Relaxed crystal structures

TiO2 (P3121), relaxed in r2SCAN:
{"group": "P3_121", "cell": {"a": 5.556, "c": 6.054}, "sites": [["Ti", "3a", 0.4656, 0, "1/3"], ["O", "6c", 0.4187, 0.2728, 0.2145]]}

TiO2 (C2/c), relaxed in SCAN:
{"group": "C2/c", "cell": {"a": 7.966, "b": 13.931, "c": 8.099, "beta": 121.42}, "sites": [["Ti", "8f", 0.1345, 0.1109, 0.0651], ["Ti", "8f", 0.5091, 0.1559, 0.5443], ["O", "4a", 0, 0, 0], ["O", "4e", 0.5, 0.1121, 0.75], ["O", "8f", 0.257, 0.1291, 0.9317], ["O", "8f", 0.3181, 0.1044, 0.319], ["O", "8f", 0.0194, 0.2151, 0.4727]]}

TiO2 (P42/nnm), relaxed in r2SCAN:
{"group": "P4_2/nnm", "origin": 1, "cell": {"a": 9.862, "c": 4.096}, "sites": [["Ti", "8k", 0.1535, 0.6535, 0.25], ["O", "8i", 0.338, 0, 0], ["O", "8m", 0.3122, 0.3122, 0.9613]]}
